Relaxed structures: R-3c AlF3(01-12) on P-4m2 HgCdTe2(100) [zincblende (110)]

4 cells of AlF3(01-12) on 3 of HgCdTe2(100), with [2-1-10] along [010]; the film is strained by −1.6% and −3.9% in the plane and −0.7% along its normal. The learned potential PET-MAD placed the film on the substrate, for up to three pairs of terminations. DFT then relaxed up to 6 Å on each side of the interface, with the rest of the substrate held and the rest of the film rigid, and the same atoms of each slab alone.

The interface (48 Al, 15 Cd, 144 F, 15 Hg and 30 Te atoms), relaxed in r2SCAN+rVV10:
252
Lattice="4.6089 0 0 0 19.6655 0 0 0 57.6" pbc="T T F"
Te 2.302 4.779 7.054
Te 2.302 11.334 7.054
Te 2.302 17.889 7.054
Hg 4.608 6.106 7.852
Hg 4.608 12.661 7.852
Hg 4.608 19.216 7.852
Cd 2.307 3.359 9.494
Cd 2.307 9.914 9.494
Cd 2.307 16.469 9.494
Te 0.002 1.704 9.596
Te 0.002 8.259 9.596
Te 0.002 14.814 9.596
Hg 0 0 11.876
Te 2.304 4.909 11.876
Hg 0 6.555 11.876
Te 2.304 11.464 11.876
Hg 0 13.11 11.876
Te 2.304 18.02 11.876
Te 0 1.646 14.181
Cd 2.304 3.278 14.181
Te 0 8.201 14.181
Cd 2.304 9.833 14.181
Te 0 14.756 14.181
Cd 2.304 16.388 14.181
Hg 0 0 16.485
Te 2.304 4.909 16.485
Hg 0 6.555 16.485
Te 2.304 11.464 16.485
Hg 0 13.11 16.485
Te 2.304 18.02 16.485
Te 0 1.646 18.789
Cd 2.304 3.278 18.789
Te 0 8.201 18.789
Cd 2.304 9.833 18.789
Te 0 14.756 18.789
Cd 2.304 16.388 18.789
Hg 0 0 21.094
Te 2.304 4.909 21.094
Hg 0 6.555 21.094
Te 2.304 11.464 21.094
Hg 0 13.11 21.094
Te 2.304 18.02 21.094
Te 0 1.646 23.398
Cd 2.304 3.278 23.398
Te 0 8.201 23.398
Cd 2.304 9.833 23.398
Te 0 14.756 23.398
Cd 2.304 16.388 23.398
Te 2.196 18.207 25.528
Hg 0.037 6.412 25.592
Te 2.319 4.757 25.733
Te 2.253 11.597 25.75
Hg 4.49 0.098 25.754
Hg 4.526 13.329 25.998
Cd 2.412 9.295 27.338
Cd 2.073 2.797 27.697
Cd 2.199 16.611 27.76
Te 0.102 7.874 27.914
Te 4.501 15.175 28.232
Te 4.38 1.343 28.321
F 2.599 18.144 29.578
F 2.643 3.828 29.743
F 2.681 13.08 29.716
F 2.635 8.932 29.88
F 1.308 1.962 31.025
F 0.649 4.465 31.036
F 1.23 6.88 30.99
F 1.149 11.639 31.015
F 1.243 16.587 30.983
F 0.709 19.12 30.977
F 0.535 9.285 31.142
F 0.664 14.1 31.099
Al 2.166 18.123 31.243
Al 2.141 13.159 31.301
Al 4.504 0.959 31.387
Al 2.171 3.492 31.355
Al 2.102 8.424 31.4
Al 4.478 15.609 31.464
F 3.034 0.007 31.635
Al 4.508 5.919 31.619
F 3.607 2.465 31.726
F 3.548 7.374 31.742
Al 4.442 10.757 31.722
F 2.985 14.716 31.734
F 3.587 17.117 31.691
F 3.021 5.015 31.889
F 3.56 12.227 31.914
F 2.95 9.896 32.08
F 0.364 0.827 33.127
F 1.655 3.324 33.125
F 1.63 13.074 33.137
F 1.692 18.025 33.071
F 0.471 5.784 33.249
F 1.604 8.165 33.165
F 0.381 15.555 33.169
F 0.508 10.645 33.305
F 3.012 1.635 34.454
F 3.63 4.097 34.476
F 3.03 6.55 34.472
F 3.627 8.999 34.497
F 3.03 11.449 34.492
F 3.611 13.913 34.468
F 3.008 16.367 34.464
F 3.617 18.834 34.46
Al 2.157 17.885 34.828
Al 4.459 0.677 34.867
Al 2.164 3.141 34.86
Al 4.472 5.599 34.936
Al 2.161 8.058 34.884
Al 2.155 12.971 34.857
Al 4.458 15.425 34.89
Al 4.476 10.515 34.958
F 0.705 2.195 35.26
F 1.319 4.648 35.316
F 0.711 7.113 35.332
F 0.712 12.033 35.34
F 1.309 14.485 35.283
F 0.704 16.947 35.261
F 1.307 19.398 35.253
F 1.321 9.557 35.35
F 3.911 0.533 36.605
F 2.689 2.992 36.606
F 3.911 5.45 36.605
F 2.689 7.908 36.606
F 3.911 10.366 36.605
F 2.689 12.825 36.606
F 3.911 15.283 36.605
F 2.689 17.741 36.606
F 1.288 1.386 37.919
F 0.702 3.842 37.919
F 1.288 6.303 37.919
F 0.702 8.758 37.919
F 1.288 11.219 37.919
F 0.702 13.675 37.919
F 1.288 16.135 37.919
F 0.702 18.591 37.919
Al 4.453 0.435 38.322
Al 2.148 2.894 38.322
Al 4.453 5.351 38.322
Al 2.148 7.81 38.322
Al 4.453 10.268 38.322
Al 2.148 12.727 38.322
Al 4.453 15.184 38.322
Al 2.148 17.643 38.322
F 3.593 1.944 38.726
F 3.006 4.403 38.725
F 3.593 6.86 38.726
F 3.006 9.32 38.725
F 3.593 11.776 38.726
F 3.006 14.236 38.725
F 3.593 16.693 38.726
F 3.006 19.152 38.725
F 0.384 0.339 40.039
F 1.607 2.797 40.039
F 0.384 5.256 40.039
F 1.607 7.714 40.039
F 0.384 10.172 40.039
F 1.607 12.63 40.039
F 0.384 15.088 40.039
F 1.607 17.546 40.039
F 3.007 1.189 41.352
F 3.592 3.65 41.352
F 3.007 6.106 41.352
F 3.592 8.566 41.352
F 3.007 11.022 41.352
F 3.592 13.483 41.352
F 3.007 15.938 41.352
F 3.592 18.399 41.352
Al 4.452 0.241 41.756
Al 2.148 2.699 41.756
Al 4.452 5.158 41.756
Al 2.148 7.615 41.756
Al 4.452 10.074 41.756
Al 2.148 12.531 41.756
Al 4.452 14.99 41.756
Al 2.148 17.448 41.756
F 0.702 1.75 42.159
F 1.288 4.207 42.16
F 0.702 6.667 42.159
F 1.288 9.124 42.16
F 0.702 11.583 42.159
F 1.288 14.04 42.16
F 0.702 16.5 42.159
F 1.288 18.956 42.16
F 3.911 0.144 43.472
F 2.689 2.603 43.473
F 3.911 5.061 43.472
F 2.689 7.519 43.473
F 3.911 9.977 43.472
F 2.689 12.436 43.473
F 3.911 14.894 43.472
F 2.689 17.352 43.473
F 1.288 0.997 44.786
F 0.702 3.453 44.786
F 1.288 5.913 44.786
F 0.702 8.369 44.786
F 1.288 10.83 44.786
F 0.702 13.286 44.786
F 1.288 15.746 44.786
F 0.702 18.202 44.786
Al 4.463 0.036 45.242
Al 2.155 2.501 45.159
Al 4.463 4.953 45.242
Al 2.155 7.417 45.159
Al 4.463 9.869 45.242
Al 2.155 12.333 45.159
Al 4.463 14.786 45.242
Al 2.155 17.25 45.159
F 3.592 1.547 45.622
F 3.002 4 45.62
F 3.592 6.464 45.622
F 3.002 8.916 45.62
F 3.592 11.38 45.622
F 3.002 13.833 45.62
F 3.592 16.297 45.622
F 3.002 18.749 45.62
F 1.532 2.357 46.842
F 1.532 7.273 46.842
F 1.532 12.19 46.842
F 1.532 17.106 46.842
F 0.382 4.812 46.982
F 0.382 9.729 46.982
F 0.382 14.645 46.982
F 0.382 19.561 46.982
F 3.071 0.787 48.27
F 3.606 3.148 48.25
F 3.071 5.703 48.27
F 3.606 8.065 48.25
F 3.071 10.62 48.27
F 3.606 12.981 48.25
F 3.071 15.536 48.27
F 3.606 17.898 48.25
Al 2.119 2.239 48.467
Al 2.119 7.155 48.467
Al 2.119 12.071 48.467
Al 2.119 16.988 48.467
Al 4.468 4.668 48.825
Al 4.468 9.585 48.825
Al 4.468 14.501 48.825
Al 4.468 19.418 48.825
F 0.845 1.249 49.15
F 1.349 3.666 49.101
F 0.845 6.165 49.15
F 1.349 8.582 49.101
F 0.845 11.082 49.15
F 1.349 13.498 49.101
F 0.845 15.998 49.15
F 1.349 18.415 49.101
F 3.857 4.524 50.375
F 3.857 9.441 50.375
F 3.857 14.357 50.375
F 3.857 19.273 50.375

The strained slab of R-3c AlF3(01-12) alone (48 Al and 144 F atoms), relaxed in r2SCAN+rVV10:
192
Lattice="4.6089 0 0 0 19.6655 0 0 0 34.56" pbc="T T F"
F 2.724 3.569 6.972
F 2.728 8.49 6.97
F 2.726 13.405 6.97
F 2.726 18.321 6.965
F 1.12 1.94 8.186
F 0.623 4.441 8.243
F 1.125 6.855 8.188
F 0.626 9.357 8.244
F 1.124 11.772 8.189
F 0.627 14.277 8.24
F 1.128 16.682 8.19
F 0.621 19.189 8.238
Al 2.11 3.437 8.515
Al 2.113 8.354 8.513
Al 2.113 13.271 8.513
Al 2.109 18.187 8.508
Al 4.454 0.954 8.86
Al 4.457 5.871 8.863
Al 4.458 10.786 8.862
Al 4.456 15.703 8.865
F 2.971 0.041 9.079
F 3.511 2.409 9.068
F 2.975 4.957 9.085
F 3.512 7.326 9.075
F 2.973 9.877 9.081
F 3.513 12.241 9.068
F 2.971 14.795 9.09
F 3.498 17.149 9.075
F 1.577 3.287 10.35
F 1.583 8.207 10.348
F 1.587 13.137 10.349
F 1.594 18.039 10.344
F 0.435 0.834 10.485
F 0.441 5.747 10.487
F 0.438 10.663 10.486
F 0.441 15.579 10.487
F 2.985 1.639 11.695
F 3.575 4.103 11.717
F 2.981 6.554 11.699
F 3.574 9.02 11.713
F 2.984 11.469 11.698
F 3.57 13.939 11.709
F 2.982 16.388 11.694
F 3.576 18.851 11.711
Al 2.113 3.15 12.082
Al 2.112 8.066 12.083
Al 2.112 12.982 12.083
Al 2.114 17.9 12.082
Al 4.426 0.69 12.17
Al 4.424 5.607 12.169
Al 4.425 10.523 12.17
Al 4.423 15.44 12.169
F 0.672 2.206 12.549
F 1.272 4.655 12.55
F 0.668 7.124 12.548
F 0.667 12.042 12.548
F 1.272 14.487 12.549
F 0.672 16.954 12.546
F 1.271 9.569 12.551
F 1.274 19.403 12.556
F 3.865 0.541 13.842
F 2.643 2.999 13.843
F 3.865 5.457 13.842
F 2.643 7.916 13.843
F 3.865 10.374 13.842
F 2.643 12.832 13.843
F 3.865 15.29 13.842
F 2.643 17.748 13.843
F 1.242 1.394 15.156
F 0.656 3.849 15.156
F 1.242 6.31 15.156
F 0.656 8.766 15.156
F 1.242 11.226 15.156
F 0.656 13.682 15.156
F 1.242 16.143 15.156
F 0.656 18.599 15.156
Al 4.407 0.443 15.559
Al 2.102 2.901 15.559
Al 4.407 5.359 15.559
Al 2.102 7.818 15.559
Al 4.407 10.275 15.559
Al 2.102 12.734 15.559
Al 4.407 15.192 15.559
Al 2.102 17.651 15.559
F 3.547 1.951 15.963
F 2.96 4.411 15.962
F 3.547 6.867 15.963
F 2.96 9.327 15.962
F 3.547 11.784 15.963
F 2.96 14.243 15.962
F 3.547 16.7 15.963
F 2.96 19.16 15.962
F 0.338 0.347 17.276
F 1.56 2.805 17.276
F 0.338 5.263 17.276
F 1.56 7.721 17.276
F 0.338 10.179 17.276
F 1.56 12.637 17.276
F 0.338 15.096 17.276
F 1.56 17.554 17.276
F 2.961 1.197 18.589
F 3.546 3.657 18.589
F 2.961 6.113 18.589
F 3.546 8.574 18.589
F 2.961 11.03 18.589
F 3.546 13.49 18.589
F 2.961 15.946 18.589
F 3.546 18.406 18.589
Al 4.406 0.249 18.993
Al 2.102 2.706 18.992
Al 4.406 5.165 18.993
Al 2.102 7.622 18.992
Al 4.406 10.081 18.993
Al 2.102 12.539 18.992
Al 4.406 14.998 18.993
Al 2.102 17.455 18.992
F 0.656 1.758 19.396
F 1.242 4.215 19.397
F 0.656 6.674 19.396
F 1.242 9.131 19.397
F 0.656 11.591 19.396
F 1.242 14.047 19.397
F 0.656 16.507 19.396
F 1.242 18.964 19.397
F 3.865 0.152 20.709
F 2.643 2.61 20.71
F 3.865 5.068 20.709
F 2.643 7.527 20.71
F 3.865 9.985 20.709
F 2.643 12.443 20.71
F 3.865 14.901 20.709
F 2.643 17.359 20.71
F 1.242 1.004 22.023
F 0.656 3.46 22.023
F 1.242 5.921 22.023
F 0.656 8.377 22.023
F 1.242 10.837 22.023
F 0.656 13.293 22.023
F 1.242 15.754 22.023
F 0.656 18.209 22.023
Al 2.108 2.508 22.396
Al 2.108 7.424 22.396
Al 2.108 12.341 22.396
Al 2.108 17.257 22.396
Al 4.417 0.044 22.479
Al 4.417 4.96 22.479
Al 4.417 9.877 22.479
Al 4.417 14.793 22.479
F 3.546 1.555 22.859
F 2.956 4.008 22.857
F 3.546 6.471 22.859
F 2.956 8.924 22.857
F 3.546 11.387 22.859
F 2.956 13.84 22.857
F 3.546 16.304 22.859
F 2.956 18.757 22.857
F 1.486 2.364 24.079
F 1.486 7.281 24.079
F 1.486 12.197 24.079
F 1.486 17.113 24.079
F 0.336 4.82 24.219
F 0.336 9.736 24.219
F 0.336 14.652 24.219
F 0.336 19.569 24.219
F 3.025 0.794 25.507
F 3.56 3.156 25.487
F 3.025 5.71 25.507
F 3.56 8.072 25.487
F 3.025 10.627 25.507
F 3.56 12.989 25.487
F 3.025 15.543 25.507
F 3.56 17.905 25.487
Al 2.073 2.246 25.704
Al 2.073 7.162 25.704
Al 2.073 12.079 25.704
Al 2.073 16.995 25.704
Al 4.421 4.676 26.062
Al 4.421 9.592 26.062
Al 4.421 14.509 26.062
Al 4.421 19.425 26.062
F 1.302 3.673 26.338
F 1.302 8.589 26.338
F 1.302 13.506 26.338
F 1.302 18.422 26.338
F 0.799 1.256 26.387
F 0.799 6.173 26.387
F 0.799 11.089 26.387
F 0.799 16.005 26.387
F 3.81 4.532 27.612
F 3.81 9.448 27.612
F 3.81 14.364 27.612
F 3.81 19.281 27.612
